Relaxed structures from a DFT study of acetylacetone (enol) adsorbed on amorphous SiO2 with 4.1 Si-CH3 per nm²

They can include metastable forms and reference structures, such as a clean host or a free molecule. Learned potentials proposed many of the starting structures, and made any amorphous part.

A slab (C11H32O56Si29), relaxed in r2SCAN+rVV10 with the first 34 atoms held:
128
Lattice="12.0481 0 0 -0.1842 12.0409 0 0 0 32" pbc="T T F"
H 6.495 8.504 5
H 1.397 2.37 5.221
H 5.891 4.253 5.189
H 11.44 11.547 5.236
O 0.269 11.591 5.618
O 0.771 2.226 5.933
O 8.161 3.645 6.092
H 10.633 4.226 6.212
Si 6.606 3.958 6.436
Si 6.571 8.685 6.449
Si 0.771 0.764 6.654
O 7.192 10.182 6.744
H 2.94 4.14 6.884
Si 9.444 3.98 7.027
O 5.941 2.668 7.147
O 7.549 7.546 7.092
O 5.076 8.57 7.086
O 2.237 0.405 7.21
O 6.488 5.182 7.481
O 9.145 0.083 7.704
O 11.695 0.874 7.784
O 9.067 5.368 7.81
O 3.884 10.753 7.875
O 9.703 2.679 7.951
Si 7.654 6.183 7.968
Si 7.948 10.878 8
Si 3.326 0.06 8.346
Si 10.2 1.178 8.301
Si 4.285 9.267 8.312
O 8.806 9.659 8.647
O 2.967 8.441 8.835
O 6.863 11.426 9.101
O 5.329 9.28 9.562
O 2.308 11.819 9.685
Si 3.005 4.311 8.332
O 3.026 5.904 8.476
O 4.471 1.161 8.659
Si 5.357 2.514 8.667
O 4.363 3.735 8.988
O 1.77 3.65 9.156
O 7.341 6.444 9.537
Si 2.858 7.031 9.591
O 6.507 2.615 9.822
O 10.329 1.082 9.9
Si 9.219 9.476 10.203
O 1.416 6.799 10.304
O 10.7 10.041 10.428
O 11.692 3.277 10.557
O 4.135 7.045 10.604
Si 1.261 3.35 10.663
O 9.04 7.968 10.723
Si 7.108 11.453 10.711
O 9.009 3.142 10.817
Si 10.432 2.334 10.924
Si 4.97 8.418 10.927
Si 7.567 2.401 11.03
Si 7.691 7.094 10.977
Si 2.016 0.329 11.122
O 7.93 0.836 11.065
O 8.206 10.353 11.094
O 1.953 1.965 11.195
O 0.331 11.858 11.341
O 6.421 7.987 11.5
O 1.627 4.592 11.675
Si 11.456 10.607 11.734
Si 1.165 6.162 11.778
O 3.942 9.316 11.796
O 5.891 11.229 11.752
O 8.018 6.028 12.131
O 0.333 9.36 12.178
O 2.778 11.706 12.262
O 10.742 1.772 12.395
O 11.721 6.221 12.419
O 7.067 2.705 12.551
O 1.953 7.215 12.753
O 4.47 4.912 12.866
Si 3.377 10.334 12.917
O 10.42 11.187 12.857
H 4.643 5.908 12.96
H 10.421 4.318 13.095
H 8.924 3.479 13.248
Si 1.177 8.558 13.3
Si 5.998 11.181 13.411
Si 10.343 0.648 13.492
H 2.685 2.936 13.457
Si 8.611 5.857 13.65
H 4.358 2.477 13.681
C 9.519 4.251 13.703
H 8.287 10.242 13.687
O 4.648 7.231 13.824
H 7.004 9.031 13.76
O 2.266 9.599 13.848
O 8.787 0.952 13.859
Si 7.381 1.793 13.903
O 4.55 10.689 13.942
O 6.238 0.659 13.952
C 3.941 4.539 14.011
Si 11.353 6.657 13.985
O 9.77 6.985 13.986
C 3.562 3.106 14.085
C 7.283 10.044 14.055
O 0.102 8.038 14.387
H 0.402 0.702 14.73
H 9.802 3.945 14.708
H -0.019 4.389 14.786
H 6.461 5.429 14.802
C 7.315 6.089 14.935
C 4.128 6.809 14.88
H 6.953 7.117 14.915
C 11.396 0.824 14.989
C 3.755 5.437 15.036
H 3.334 2.804 15.105
H 7.288 10.092 15.148
C -0.065 5.398 15.192
H 11.269 1.805 15.451
C 7.184 2.732 15.473
H 6.202 3.209 15.502
H 0.947 5.692 15.474
H 11.147 0.063 15.731
H 7.935 3.488 15.672
H 4.263 8.747 15.769
H 7.749 5.902 15.921
H 3.33 5.095 15.97
C 3.903 7.754 16.025
H 11.379 5.374 16.102
H 7.213 1.996 16.28
H 2.836 7.81 16.262
H 4.411 7.384 16.919

A slab (C11H32O56Si29), relaxed in r2SCAN+rVV10 with the first 34 atoms held:
128
Lattice="12.0481 0 0 -0.1842 12.0409 0 0 0 32" pbc="T T F"
H 6.495 8.504 5
H 1.397 2.37 5.221
H 5.891 4.253 5.189
H 11.44 11.547 5.236
O 0.269 11.591 5.618
O 0.771 2.226 5.933
O 8.161 3.645 6.092
H 10.633 4.226 6.212
Si 6.606 3.958 6.436
Si 6.571 8.685 6.449
Si 0.771 0.764 6.654
O 7.192 10.182 6.744
H 2.94 4.14 6.884
Si 9.444 3.98 7.027
O 5.941 2.668 7.147
O 7.549 7.546 7.092
O 5.076 8.57 7.086
O 2.237 0.405 7.21
O 6.488 5.182 7.481
O 9.145 0.083 7.704
O 11.695 0.874 7.784
O 9.067 5.368 7.81
O 3.884 10.753 7.875
O 9.703 2.679 7.951
Si 7.654 6.183 7.968
Si 7.948 10.878 8
Si 3.326 0.06 8.346
Si 10.2 1.178 8.301
Si 4.285 9.267 8.312
O 8.806 9.659 8.647
O 2.967 8.441 8.835
O 6.863 11.426 9.101
O 5.329 9.28 9.562
O 2.308 11.819 9.685
Si 3.005 4.311 8.331
O 3.028 5.904 8.476
O 4.471 1.16 8.659
Si 5.357 2.514 8.667
O 4.363 3.735 8.988
O 1.77 3.651 9.155
O 7.342 6.443 9.537
Si 2.859 7.031 9.591
O 6.507 2.615 9.822
O 10.329 1.082 9.9
Si 9.219 9.476 10.203
O 1.417 6.799 10.303
O 10.7 10.04 10.428
O 11.691 3.277 10.556
O 4.136 7.046 10.604
Si 1.261 3.35 10.662
O 9.041 7.968 10.723
Si 7.108 11.452 10.711
O 9.009 3.142 10.817
Si 10.432 2.334 10.924
Si 4.97 8.418 10.927
Si 7.567 2.401 11.031
Si 7.691 7.094 10.977
Si 2.015 0.329 11.122
O 7.93 0.836 11.065
O 8.206 10.353 11.094
O 1.953 1.965 11.194
O 0.331 11.859 11.34
O 6.421 7.988 11.499
O 1.626 4.592 11.675
Si 11.457 10.607 11.733
Si 1.164 6.162 11.777
O 3.941 9.316 11.795
O 5.892 11.228 11.752
O 8.017 6.028 12.131
O 0.336 9.361 12.176
O 2.777 11.706 12.262
O 10.743 1.772 12.395
O 11.719 6.223 12.416
O 7.068 2.703 12.552
O 4.484 4.895 12.835
O 1.951 7.215 12.753
H 4.653 5.892 12.933
Si 3.377 10.334 12.917
O 10.421 11.187 12.857
H 10.421 4.318 13.095
H 8.924 3.478 13.248
Si 1.177 8.558 13.299
H 2.693 2.914 13.438
Si 5.999 11.178 13.411
Si 10.344 0.647 13.492
H 4.373 2.459 13.623
Si 8.611 5.857 13.65
C 9.519 4.25 13.703
H 8.287 10.24 13.687
O 4.652 7.211 13.802
H 7.005 9.028 13.758
O 2.267 9.598 13.848
O 8.788 0.951 13.86
Si 7.382 1.792 13.904
O 4.551 10.688 13.941
O 6.241 0.656 13.953
C 3.584 3.081 14.048
C 3.956 4.516 13.979
Si 11.353 6.658 13.982
O 9.77 6.985 13.986
C 7.284 10.041 14.054
O 0.101 8.04 14.384
H 0.405 0.705 14.727
H 9.803 3.945 14.708
H -0.02 4.389 14.782
H 6.463 5.428 14.806
C 7.317 6.088 14.937
C 4.132 6.784 14.855
H 6.954 7.116 14.918
C 11.399 0.824 14.988
C 3.764 5.41 15.006
H 3.378 2.77 15.071
H 7.287 10.088 15.147
C -0.062 5.398 15.188
H 11.27 1.804 15.451
C 7.185 2.73 15.473
H 6.203 3.208 15.499
H 0.954 5.691 15.463
H 11.154 0.061 15.729
H 7.935 3.487 15.673
H 4.254 8.72 15.75
H 3.34 5.063 15.938
H 7.753 5.902 15.922
C 3.902 7.723 16.004
H 11.388 5.378 16.101
H 2.837 7.77 16.246
H 7.211 1.995 16.281
H 4.417 7.354 16.895

A slab (C11H32O56Si29), relaxed in r2SCAN+rVV10 with the first 34 atoms held:
128
Lattice="12.0481 0 0 -0.1842 12.0409 0 0 0 32" pbc="T T F"
H 6.495 8.504 5
H 1.397 2.37 5.221
H 5.891 4.253 5.189
H 11.44 11.547 5.236
O 0.269 11.591 5.618
O 0.771 2.226 5.933
O 8.161 3.645 6.092
H 10.633 4.226 6.212
Si 6.606 3.958 6.436
Si 6.571 8.685 6.449
Si 0.771 0.764 6.654
O 7.192 10.182 6.744
H 2.94 4.14 6.884
Si 9.444 3.98 7.027
O 5.941 2.668 7.147
O 7.549 7.546 7.092
O 5.076 8.57 7.086
O 2.237 0.405 7.21
O 6.488 5.182 7.481
O 9.145 0.083 7.704
O 11.695 0.874 7.784
O 9.067 5.368 7.81
O 3.884 10.753 7.875
O 9.703 2.679 7.951
Si 7.654 6.183 7.968
Si 7.948 10.878 8
Si 3.326 0.06 8.346
Si 10.2 1.178 8.301
Si 4.285 9.267 8.312
O 8.806 9.659 8.647
O 2.967 8.441 8.835
O 6.863 11.426 9.101
O 5.329 9.28 9.562
O 2.308 11.819 9.685
Si 2.998 4.31 8.333
O 3.003 5.904 8.479
O 4.47 1.163 8.659
Si 5.356 2.517 8.665
O 4.362 3.74 8.988
O 1.771 3.643 9.161
O 7.334 6.454 9.53
Si 2.851 7.031 9.597
O 6.513 2.623 9.813
O 10.343 1.094 9.901
Si 9.222 9.487 10.204
O 1.425 6.804 10.341
O 10.696 10.062 10.439
O 11.706 3.292 10.585
O 4.145 7.035 10.591
Si 1.278 3.352 10.678
O 9.046 7.976 10.715
Si 7.105 11.458 10.712
O 9.017 3.145 10.818
Si 10.444 2.343 10.933
Si 4.984 8.403 10.918
Si 7.573 2.408 11.023
Si 7.709 7.088 10.968
Si 2.025 0.324 11.126
O 7.929 0.842 11.06
O 8.197 10.352 11.094
O 1.963 1.957 11.189
O 0.349 11.845 11.375
O 6.425 7.959 11.514
O 1.687 4.592 11.68
O 5.886 11.232 11.748
Si 1.199 6.155 11.821
Si 11.447 10.61 11.759
O 3.979 9.262 11.851
O 8.066 6 12.085
O 0.3 9.343 12.203
O 2.818 11.697 12.238
O 10.748 1.778 12.403
O 7.046 2.727 12.53
O 11.766 6.181 12.485
O 1.985 7.231 12.779
Si 3.389 10.332 12.923
O 10.406 11.206 12.868
H 3.781 2.877 13.145
H 10.425 4.312 13.167
H 8.924 3.476 13.257
Si 1.169 8.559 13.321
Si 6.001 11.198 13.41
Si 10.325 0.668 13.509
Si 8.607 5.858 13.63
C 9.499 4.247 13.738
H 7.104 9.077 13.699
H 8.317 10.345 13.722
O 8.764 0.991 13.847
H 4.017 5.231 13.793
O 2.253 9.625 13.838
O 6.219 0.679 13.934
Si 7.352 1.826 13.897
H 2.296 2.218 13.855
O 4.566 10.675 13.948
Si 11.353 6.641 14.039
O 9.767 6.98 13.979
C 7.313 10.089 14.048
C 3.305 2.575 14.075
O 0.112 8.026 14.412
H 3.853 1.738 14.512
H 4.272 7.545 14.489
H 6.354 5.474 14.559
H 6.837 7.167 14.658
H 0.36 0.66 14.796
H 9.745 3.941 14.752
C 3.631 4.984 14.772
C 7.19 6.141 14.773
H 0.029 4.412 14.882
C 11.353 0.832 15.021
C 3.226 3.694 15.044
H 7.28 10.089 15.141
C 11.9 5.403 15.3
C 7.113 2.778 15.448
H 6.119 3.232 15.445
H 11.262 1.825 15.465
C 3.989 7.383 15.528
H 7.84 3.555 15.655
H 11.056 0.098 15.772
H 0.782 5.749 15.753
C 3.527 5.981 15.787
H 7.477 6.008 15.819
H 3.2 8.083 15.807
H 11.172 5.302 16.108
O 2.732 3.377 16.218
H 4.843 7.597 16.174
H 7.136 2.059 16.271
H 2.758 4.265 16.753
O 3.053 5.707 16.919

A slab (C11H32O56Si29), relaxed in r2SCAN+rVV10 with the first 34 atoms held:
128
Lattice="12.0481 0 0 -0.1842 12.0409 0 0 0 32" pbc="T T F"
H 6.495 8.504 5
H 1.397 2.37 5.221
H 5.891 4.253 5.189
H 11.44 11.547 5.236
O 0.269 11.591 5.618
O 0.771 2.226 5.933
O 8.161 3.645 6.092
H 10.633 4.226 6.212
Si 6.606 3.958 6.436
Si 6.571 8.685 6.449
Si 0.771 0.764 6.654
O 7.192 10.182 6.744
H 2.94 4.14 6.884
Si 9.444 3.98 7.027
O 5.941 2.668 7.147
O 7.549 7.546 7.092
O 5.076 8.57 7.086
O 2.237 0.405 7.21
O 6.488 5.182 7.481
O 9.145 0.083 7.704
O 11.695 0.874 7.784
O 9.067 5.368 7.81
O 3.884 10.753 7.875
O 9.703 2.679 7.951
Si 7.654 6.183 7.968
Si 7.948 10.878 8
Si 3.326 0.06 8.346
Si 10.2 1.178 8.301
Si 4.285 9.267 8.312
O 8.806 9.659 8.647
O 2.967 8.441 8.835
O 6.863 11.426 9.101
O 5.329 9.28 9.562
O 2.308 11.819 9.685
Si 2.993 4.303 8.333
O 2.984 5.896 8.486
O 4.469 1.165 8.655
Si 5.357 2.516 8.671
O 4.364 3.745 8.987
O 1.77 3.626 9.157
O 7.329 6.441 9.534
Si 2.842 7.034 9.593
O 6.503 2.619 9.833
O 10.334 1.081 9.899
Si 9.22 9.473 10.204
O 1.416 6.826 10.341
O 10.702 10.022 10.446
O 11.682 3.293 10.557
O 4.142 7.038 10.576
Si 1.252 3.337 10.668
O 9.035 7.961 10.715
Si 7.105 11.445 10.712
O 9.009 3.137 10.81
Si 10.434 2.334 10.924
Si 4.975 8.407 10.916
Si 7.574 2.39 11.035
Si 7.695 7.081 10.97
Si 2.018 0.315 11.129
O 7.931 0.825 11.064
O 8.201 10.342 11.092
O 1.914 1.944 11.19
O 0.341 11.826 11.35
H 4.401 4.63 11.544
O 6.412 7.952 11.514
O 1.635 4.592 11.663
O 5.889 11.209 11.749
Si 1.166 6.156 11.804
O 3.963 9.255 11.848
Si 11.463 10.585 11.754
O 8.039 6.001 12.106
O 0.339 9.332 12.194
O 2.798 11.673 12.243
O 10.748 1.771 12.392
O 11.72 6.213 12.444
O 7.107 2.696 12.563
C 4.657 4.762 12.595
H 5.746 4.715 12.652
O 1.965 7.185 12.803
O 4.165 2.474 12.867
H 4.319 5.738 12.937
Si 3.386 10.321 12.936
O 10.432 11.183 12.872
H 10.406 4.329 13.167
H 8.919 3.473 13.286
Si 1.18 8.542 13.329
C 4.069 3.666 13.398
Si 6.016 11.158 13.41
Si 10.368 0.651 13.504
H 3.707 1.842 13.542
Si 8.584 5.859 13.649
H 7.141 9.03 13.652
H 8.331 10.319 13.725
C 9.49 4.255 13.754
O 8.814 0.957 13.878
Si 7.394 1.776 13.917
O 2.276 9.581 13.863
O 4.577 10.651 13.945
O 6.273 0.625 13.959
Si 11.333 6.655 14.006
O 9.745 6.98 13.998
C 7.327 10.036 14.03
O 0.086 8.034 14.401
C 3.467 3.845 14.629
H 6.726 7.11 14.638
H 0.443 0.772 14.735
H 6.402 5.38 14.729
O 2.948 1.571 14.819
H 9.754 3.96 14.767
H 0.002 4.399 14.81
C 7.182 6.135 14.823
C 11.43 0.85 14.988
H 3.403 4.839 15.049
H 7.281 10.008 15.122
C 11.953 5.401 15.225
C 2.921 2.725 15.316
H 11.261 1.827 15.446
C 7.152 2.719 15.477
H 6.127 3.099 15.502
H 0.894 5.728 15.552
H 11.206 0.084 15.733
H 7.832 3.544 15.66
H 7.539 6.128 15.856
H 11.318 5.347 16.112
H 7.25 2.002 16.296
H 1.377 2.347 16.736
C 2.314 2.901 16.679
H 2.148 3.947 16.933
H 2.99 2.462 17.417

A slab (C11H32O56Si29), relaxed in r2SCAN+rVV10 with the first 34 atoms held:
128
Lattice="12.0481 0 0 -0.1842 12.0409 0 0 0 32" pbc="T T F"
H 6.495 8.504 5
H 1.397 2.37 5.221
H 5.891 4.253 5.189
H 11.44 11.547 5.236
O 0.269 11.591 5.618
O 0.771 2.226 5.933
O 8.161 3.645 6.092
H 10.633 4.226 6.212
Si 6.606 3.958 6.436
Si 6.571 8.685 6.449
Si 0.771 0.764 6.654
O 7.192 10.182 6.744
H 2.94 4.14 6.884
Si 9.444 3.98 7.027
O 5.941 2.668 7.147
O 7.549 7.546 7.092
O 5.076 8.57 7.086
O 2.237 0.405 7.21
O 6.488 5.182 7.481
O 9.145 0.083 7.704
O 11.695 0.874 7.784
O 9.067 5.368 7.81
O 3.884 10.753 7.875
O 9.703 2.679 7.951
Si 7.654 6.183 7.968
Si 7.948 10.878 8
Si 3.326 0.06 8.346
Si 10.2 1.178 8.301
Si 4.285 9.267 8.312
O 8.806 9.659 8.647
O 2.967 8.441 8.835
O 6.863 11.426 9.101
O 5.329 9.28 9.562
O 2.308 11.819 9.685
Si 2.99 4.304 8.335
O 2.978 5.898 8.475
O 4.468 1.166 8.66
Si 5.352 2.522 8.662
O 4.36 3.746 8.984
O 1.775 3.623 9.172
O 7.335 6.455 9.527
Si 2.849 7.028 9.592
O 6.52 2.64 9.793
O 10.334 1.087 9.903
Si 9.215 9.494 10.211
O 1.423 6.813 10.341
O 10.685 10.069 10.477
O 11.716 3.261 10.602
O 4.153 7.021 10.571
Si 1.288 3.333 10.693
O 9.043 7.981 10.718
Si 7.094 11.462 10.711
O 9.021 3.14 10.832
Si 10.441 2.329 10.943
Si 4.987 8.388 10.912
Si 7.564 2.421 11.014
Si 7.71 7.085 10.965
Si 2.033 0.314 11.132
O 7.906 0.852 11.052
O 8.195 10.366 11.099
O 1.985 1.949 11.22
O 0.343 11.855 11.359
O 6.428 7.955 11.512
O 1.669 4.591 11.682
O 5.873 11.225 11.742
Si 1.177 6.15 11.809
Si 11.455 10.623 11.78
O 3.976 9.23 11.853
O 8.073 5.988 12.07
O 0.316 9.366 12.231
O 2.809 11.642 12.229
O 10.737 1.762 12.419
O 11.731 6.19 12.449
O 7.009 2.751 12.507
O 1.959 7.202 12.793
Si 3.388 10.29 12.93
O 10.45 11.225 12.932
H 10.388 4.298 13.175
H 8.902 3.443 13.297
Si 1.164 8.538 13.337
Si 5.979 11.212 13.405
Si 10.247 0.675 13.508
Si 8.573 5.837 13.627
H 8.308 10.368 13.706
O 8.679 0.973 13.767
C 9.469 4.232 13.758
H 7.088 9.108 13.755
H 1.143 0.056 13.871
O 6.143 0.703 13.904
Si 7.286 1.837 13.865
O 2.272 9.573 13.867
O 4.563 10.649 13.949
Si 11.329 6.623 14.013
O 9.739 6.95 13.996
C 7.309 10.132 14.061
H 1.266 1.785 14.274
O 0.077 8.011 14.405
H 6.294 5.452 14.45
H 6.757 7.144 14.609
C 1.239 0.774 14.684
C 7.114 6.119 14.722
H 9.729 3.953 14.778
H -0.05 4.36 14.851
O 10.888 0.95 14.968
H 2.188 0.575 15.184
C 11.927 5.374 15.242
H 7.298 10.172 15.153
H 11.683 10.531 15.29
C 7.094 2.76 15.44
H 6.088 3.184 15.478
H 7.812 3.547 15.641
H 0.87 5.678 15.584
C 0.08 0.614 15.655
H 7.353 5.964 15.776
H 10.036 1.97 16.12
H 11.273 5.34 16.116
C 11.824 11.21 16.133
H 7.168 2.028 16.248
H 0.682 10.915 16.664
C 0.241 1.552 16.82
H 10.976 11.112 16.811
O 10.112 2.544 16.905
H 1.216 1.515 17.291
C 11.384 2.379 17.361
H 11.495 4.289 18.302
C 11.65 3.236 18.55
H 0.618 3.104 18.913
H 10.949 2.99 19.351

A slab (C11H32O56Si29), relaxed in r2SCAN+rVV10 with the first 34 atoms held:
128
Lattice="12.0481 0 0 -0.1842 12.0409 0 0 0 32" pbc="T T F"
H 6.495 8.504 5
H 1.397 2.37 5.221
H 5.891 4.253 5.189
H 11.44 11.547 5.236
O 0.269 11.591 5.618
O 0.771 2.226 5.933
O 8.161 3.645 6.092
H 10.633 4.226 6.212
Si 6.606 3.958 6.436
Si 6.571 8.685 6.449
Si 0.771 0.764 6.654
O 7.192 10.182 6.744
H 2.94 4.14 6.884
Si 9.444 3.98 7.027
O 5.941 2.668 7.147
O 7.549 7.546 7.092
O 5.076 8.57 7.086
O 2.237 0.405 7.21
O 6.488 5.182 7.481
O 9.145 0.083 7.704
O 11.695 0.874 7.784
O 9.067 5.368 7.81
O 3.884 10.753 7.875
O 9.703 2.679 7.951
Si 7.654 6.183 7.968
Si 7.948 10.878 8
Si 3.326 0.06 8.346
Si 10.2 1.178 8.301
Si 4.285 9.267 8.312
O 8.806 9.659 8.647
O 2.967 8.441 8.835
O 6.863 11.426 9.101
O 5.329 9.28 9.562
O 2.308 11.819 9.685
Si 2.968 4.273 8.346
O 2.825 5.859 8.538
O 4.449 1.182 8.654
Si 5.342 2.531 8.658
O 4.379 3.784 8.964
O 1.825 3.48 9.185
O 7.384 6.436 9.536
Si 2.974 7.025 9.615
O 6.489 2.614 9.806
O 10.306 1.086 9.909
Si 9.193 9.511 10.2
O 4.395 6.944 10.401
O 10.62 10.19 10.432
O 11.676 3.258 10.482
Si 1.238 3.233 10.679
O 1.757 6.944 10.653
O 9.127 7.981 10.683
Si 7.066 11.469 10.718
O 8.973 3.174 10.757
Si 10.392 2.377 10.895
Si 5.111 8.329 10.879
Si 7.545 2.434 11.02
Si 7.813 7.062 10.957
O 7.88 0.855 11.112
O 8.123 10.32 11.093
Si 1.986 0.177 11.168
O 1.84 1.819 11.265
O 6.546 7.944 11.509
O 0.363 11.617 11.534
O 1.574 4.494 11.674
O 5.816 11.247 11.719
O 4.069 9.056 11.866
Si 11.204 10.627 11.874
Si 1.353 6.085 11.958
O 8.215 5.986 12.073
O 2.786 11.451 12.211
O 11.868 6.534 12.261
O 10.672 1.928 12.408
O 7.032 2.838 12.508
O 11.586 9.225 12.567
Si 3.377 10.098 12.9
O 10.172 11.412 12.851
O 2.246 6.574 13.238
Si 11.35 7.768 13.212
H 10.742 4.558 13.282
Si 5.906 11.251 13.384
Si 10.215 0.854 13.533
Si 8.873 6.138 13.578
O 9.821 7.492 13.598
O 2.29 9.234 13.727
H 7.16 9.214 13.654
H 8.266 10.566 13.778
O 6.114 0.755 13.864
O 8.681 1.204 13.935
Si 7.221 1.936 13.879
H 9.308 3.741 13.878
O 4.513 10.61 13.918
C 9.896 4.653 13.962
C 7.272 10.225 14.047
Si 1.889 7.77 14.305
O 0.277 7.766 14.514
H 6.992 7.345 14.579
H 0.29 0.781 14.74
H 6.808 5.606 14.748
C 7.527 6.42 14.794
H 4.632 6.045 14.876
C 11.299 0.984 15.007
H 10.283 4.715 14.983
H 0.8 4.751 15.052
H 7.188 10.182 15.137
H 5.97 3.447 15.325
H 11.249 1.988 15.433
C 6.933 2.937 15.39
H 7.706 3.677 15.586
O 2.575 7.541 15.745
H 11.004 0.27 15.779
H 7.911 6.482 15.815
C 4.557 6.215 15.954
C 0.837 5.022 16.111
H 6.89 2.256 16.243
H 5.124 7.114 16.201
H 0.27 5.94 16.251
C 3.124 6.377 16.336
H 5.015 5.369 16.464
H 2.824 4.239 16.583
C 2.251 5.163 16.592
H 0.331 4.233 16.674
H 1.524 7.689 17.513
C 2.608 6.118 17.725
O 1.6 6.983 18.169
H 4.213 4.936 18.542
C 3.493 5.689 18.857
H 4.032 6.543 19.272
H 2.879 5.258 19.651
